Relaxed structures from a DFT study of a Ge dangling bond (backed by two Ge and one O) near the interface of SiO2 on Ge(001)

They can include metastable forms and reference structures, such as a clean host or a free molecule. Learned potentials proposed many of the starting structures, and made any amorphous part.

A reaction's end (FGe96H3O71Si30), relaxed in r2SCAN:
201
Lattice="11.3532 0 0 0 11.3532 0 -0.0758 -0.4005 28.642" pbc="T T T"
O 11.341 5.696 0.372
O 5.649 11.214 0.372
Ge 9.835 10.114 0.641
Ge 6.936 6.864 0.81
Ge 10.274 4.376 0.885
Ge 6.701 1.114 1.053
Ge 2.008 1.847 1.11
Ge 3.651 3.691 1.054
Ge 4.514 10.044 1.051
Ge 1.14 6.79 1.156
Ge 8.434 5.461 2.162
Ge 11.173 8.576 2.159
Ge 0.055 2.736 2.298
Ge 5.653 8.332 2.322
Ge 8.442 11.269 2.276
Ge 5.464 2.725 2.369
Ge 2.71 5.462 2.438
Ge 2.861 11.29 2.375
Ge 9.82 7.019 3.586
Ge 1.333 9.837 3.65
Ge 9.899 1.323 3.661
Ge 7.027 4.108 3.665
Ge 4.191 6.936 3.717
Ge 7.097 9.772 3.722
Ge 4.226 1.267 3.886
Ge 1.321 4.11 3.887
Ge 8.456 2.711 5.095
Ge 5.638 5.537 5.12
Ge 11.222 5.615 5.115
Ge 2.745 8.39 5.082
Ge 8.478 8.358 5.138
Ge 11.298 11.243 5.105
Ge 2.774 2.687 5.246
Ge 5.671 11.175 5.182
Ge 9.834 4.165 6.528
Ge 1.337 6.986 6.542
Ge 7.034 6.959 6.548
Ge 4.173 9.778 6.537
Ge 9.895 9.8 6.536
Ge 1.33 1.273 6.592
Ge 7.075 1.282 6.56
Ge 4.223 4.134 6.578
Ge 11.267 2.741 7.94
Ge 5.596 8.365 7.944
Ge 5.636 2.697 7.979
Ge 8.434 5.548 7.979
Ge 2.772 5.556 7.955
Ge 11.296 8.398 7.987
Ge 2.763 11.201 7.97
Ge 8.477 11.209 7.964
Ge 4.193 1.267 9.378
Ge 9.877 1.309 9.357
Ge 1.353 4.126 9.376
Ge 7.04 4.125 9.405
Ge 4.194 6.963 9.38
Ge 9.864 6.96 9.398
Ge 1.353 9.814 9.415
Ge 7.015 9.787 9.354
Ge 11.281 -0.078 10.794
Ge 2.764 2.682 10.791
Ge 8.463 2.687 10.792
Ge 5.605 5.539 10.802
Ge 11.299 5.539 10.809
Ge 2.793 8.39 10.791
Ge 8.419 8.385 10.792
Ge 5.605 11.191 10.79
Ge 7.04 1.251 12.186
Ge 4.195 4.093 12.194
Ge 9.895 4.073 12.215
Ge 1.382 6.986 12.193
Ge 7.005 6.97 12.236
Ge 4.19 9.793 12.245
Ge 9.819 9.867 12.164
Ge 1.347 1.294 12.264
Ge 11.291 8.492 13.497
Ge 5.623 2.64 13.585
Ge 2.801 5.53 13.587
Ge 8.46 5.508 13.564
Ge 2.745 -0.163 13.671
Ge 8.397 -0.145 13.677
Ge 11.297 2.7 13.724
Ge 5.577 8.375 13.698
Ge 9.928 6.986 14.815
Ge 4.172 1.273 15.042
Ge 7.031 4.085 14.963
Ge 9.871 1.208 15.121
Ge 1.339 4.231 15.078
Ge 4.134 6.956 15.1
Ge 1.351 9.748 15.104
Ge 6.977 9.783 15.146
Ge 0.37 6.185 16.222
Ge 3.038 3.013 16.304
Ge 5.471 5.316 16.339
Ge 2.232 7.846 16.347
Ge 8.699 8.453 16.27
Ge 8.647 2.901 16.361
F 9.937 4.101 16.442
Ge 5.53 -0.11 16.526
Ge 11.028 10.886 16.511
O 4.228 4.189 16.906
O 9.958 9.53 16.853
O 6.63 1.016 17.354
O 2.429 2.344 17.838
O 6.458 5.684 17.78
O 10.917 6.204 17.807
O 8.254 7.662 17.773
H 2.537 8.202 17.8
O 4.597 10.45 17.834
O 8.357 2.724 18.098
O 5.679 8.089 18.128
O 11.292 -0.002 18.21
Si 6.921 7.086 18.456
Si 7.034 1.945 18.626
O 1.255 4.531 18.73
Si 5.164 9.391 18.932
O 5.87 2.979 19.005
Si 2.201 3.29 19.126
Si 0.165 5.63 19.185
O 8.962 10.576 19.348
Si 10.566 10.739 19.531
O 3.556 3.941 19.685
O 6.418 9.997 19.724
O 11.105 9.258 19.886
O 7.293 1.098 19.967
O 0.868 6.87 19.962
O 4.05 8.914 19.984
O 10.389 4.944 20.102
O 7.251 7.028 20.061
Si 5.066 3.747 20.154
Si 7.644 10.897 20.213
O 1.581 2.428 20.346
O 5.598 5.22 20.462
O 10.855 0.381 20.773
Si 0.52 8.205 20.804
O 9.562 2.647 21.191
Si 6.877 5.883 21.156
Si 9.579 4.262 21.311
O 8.067 4.804 21.274
Si 3.413 8.415 21.377
O 1.874 8.905 21.359
O 3.389 6.79 21.492
O 5.125 2.985 21.583
O 1.676 4.566 21.841
O 7.86 10.64 21.786
Si 10.443 1.468 21.887
Si 1.612 2.919 21.895
O 11.049 7.718 22.12
Si 2.67 5.708 22.475
O 0.359 2.187 22.58
O 4.218 9.088 22.61
O 10.308 4.624 22.718
O 6.475 6.386 22.654
O 2.884 2.44 22.752
Si 4.252 3.283 22.917
O 9.659 0.698 23.077
Si 8.178 0.074 23.164
O 3.867 4.846 23.161
O 7.165 1.312 23.39
O 1.762 6.596 23.482
O 4.852 0.155 23.576
Si 0.358 7.419 23.576
Si 4.357 10.014 23.931
O 8.324 5.354 24.143
Si 5.794 1.286 24.238
O 5.091 2.734 24.163
Si 9.911 5.158 24.185
Si 7.055 6.325 24.177
O 0.613 8.851 24.267
O 7.973 10.38 24.376
O 10.679 6.552 24.457
O 7.534 7.813 24.552
O 2.908 10.175 24.612
O 5.496 9.402 24.919
Si 7.097 9.251 25.131
Si 1.632 9.502 25.319
O 10.225 4.139 25.406
O 6.127 5.732 25.39
O 6.097 1.014 25.812
O 8.301 2.449 26.065
O 0.809 10.583 26.211
O 2.205 8.317 26.264
Si 9.207 3.694 26.587
H 9.646 7.907 26.64
O 7.512 9.286 26.706
Si 6.883 2.061 26.767
Si 6.538 4.987 26.793
O 6.017 3.447 26.859
O 8.171 4.922 26.937
Si 8.656 8.504 27.563
Si 0.819 10.862 27.811
O 9.952 3.239 27.939
Si 2.448 8.354 27.854
O 1.688 0.844 28.081
O 5.938 5.767 28.09
O 7.223 1.469 28.217
O 3.953 8.812 28.202
H 3.926 3.642 28.26
O 2.087 6.912 28.45
O 1.465 9.508 28.488
O 10.753 -0.314 28.564
O 8.059 7.426 28.588
